Relaxed surfaces of Rb2LiAlH6 (P-3m1)

Miller indices refer to the conventional cell with roughly a = 5.9 Å, c = 4.9 Å. A slab's termination, or an adsorbate's site, needn't be the most stable one. Unless it was free, the lattice is the bulk crystal's, which may come from another functional.

A (10-10) slab (3 Al, 18 H, 3 Li and 6 Rb atoms), relaxed in r2SCAN:
30
Lattice="4.8712 0 0 0 5.8746 0 0 0 29.4669" pbc="T T F"
Rb 3.647 0 8.128
H 3.464 2.937 8.244
H 1.33 1.691 8.95
H 1.33 4.184 8.95
Al 2.388 2.937 9.617
Li 4.832 2.937 9.578
H 3.468 1.723 10.336
H 3.468 4.152 10.336
H 1.334 2.937 11.03
Rb 1.209 0 11.37
Rb 3.634 2.937 13.018
H 3.501 0 13.329
H 1.366 1.213 14.036
H 1.366 4.662 14.036
Li 0 0 14.733
Al 2.436 0 14.733
H 3.505 1.213 15.431
H 3.505 4.662 15.431
H 1.37 0 16.138
Rb 1.237 2.937 16.449
Rb 3.662 0 18.097
H 3.537 2.937 18.437
H 1.403 1.723 19.131
H 1.403 4.152 19.131
Li 0.039 2.937 19.889
Al 2.483 2.937 19.85
H 3.541 1.691 20.517
H 3.541 4.184 20.517
H 1.407 2.937 21.223
Rb 1.224 0 21.339

A (21-30) slab (6 Al, 36 H, 6 Li and 12 Rb atoms), relaxed in r2SCAN:
60
Lattice="4.8712 0 0 0 15.5428 0 0 0 28.1624" pbc="T T F"
H 3.498 11.752 8.135
H 1.378 10.305 8.397
Rb 3.684 14.388 8.812
Li 0.004 11.218 9.215
H 1.358 12.631 9.207
Al 2.441 11.228 9.366
H 3.519 9.826 9.694
H 3.467 1.553 9.912
Rb 1.15 8.142 9.939
H 1.325 0.159 10.191
H 3.493 12.132 10.507
Rb 3.706 4.237 10.656
H 1.393 10.741 10.759
H 1.333 2.512 10.976
Al 2.387 1.103 11.2
Li 4.832 1.092 11.18
H 3.467 15.281 11.508
H 3.507 7.085 11.592
H 1.366 5.735 11.837
Rb 1.208 13.323 11.94
H 3.466 2.03 12.274
Rb 3.636 10.107 12.515
H 1.335 0.666 12.555
H 1.372 8.015 12.709
Al 2.438 6.646 12.944
Li 0.003 6.657 12.973
H 3.504 5.271 13.207
Rb 1.232 3.299 13.783
H 3.502 12.706 13.915
H 3.511 7.552 13.996
H 1.369 6.168 14.247
H 1.36 11.322 14.166
Rb 3.64 0.032 14.379
H 1.367 13.602 14.955
Al 2.433 12.228 15.218
Li 4.869 12.216 15.19
H 3.499 10.858 15.453
H 3.537 2.664 15.608
Rb 1.235 8.766 15.648
H 1.405 1.3 15.889
Rb 3.663 5.551 16.223
H 3.505 13.139 16.326
H 1.364 11.788 16.571
H 1.404 3.592 16.655
Li 0.039 2.239 16.983
Al 2.484 2.228 16.962
H 3.538 0.819 17.187
H 3.478 8.132 17.403
Rb 1.165 14.636 17.507
H 1.378 6.741 17.656
H 3.546 3.172 17.972
Rb 3.722 10.731 18.224
H 1.404 1.778 18.251
H 1.352 9.047 18.468
Al 2.43 7.645 18.796
Li 4.867 7.656 18.947
H 3.513 6.242 18.955
Rb 1.187 4.486 19.351
H 3.494 8.568 19.765
H 1.373 7.121 20.028

A (11-20) slab (4 Al, 24 H, 4 Li and 8 Rb atoms), relaxed in r2SCAN:
40
Lattice="4.8712 0 0 0 10.1752 0 0 0 27.1387" pbc="T T F"
H 3.49 0.732 8.127
H 1.381 9.444 8.127
Li 0 0 9.075
Al 2.436 0 9.247
H 1.356 1.429 9.321
Rb 3.711 3.144 9.271
Rb 1.16 7.031 9.271
H 3.515 8.746 9.321
H 3.484 0.705 10.524
H 1.387 9.47 10.524
H 1.365 4.402 10.744
H 3.506 5.774 10.744
H 3.5 3.693 12.002
Li 0 5.088 12.007
Al 2.436 5.088 11.989
H 1.372 6.482 12.002
Rb 1.221 1.641 12.152
Rb 3.65 8.534 12.152
H 1.365 4.384 13.19
H 3.506 5.792 13.19
H 3.506 0.704 13.949
H 1.365 9.471 13.949
Rb 3.65 3.446 14.987
Rb 1.221 6.729 14.987
Li 0 0 15.132
Al 2.436 0 15.149
H 1.372 1.394 15.136
H 3.5 8.781 15.136
H 3.506 0.686 16.395
H 1.365 9.489 16.395
H 1.387 4.383 16.615
H 3.484 5.793 16.615
H 3.515 3.659 17.818
H 1.356 6.516 17.818
Rb 1.16 1.944 17.868
Al 2.436 5.088 17.892
Rb 3.711 8.232 17.868
Li 0 5.088 18.064
H 1.381 4.356 19.012
H 3.49 5.819 19.012
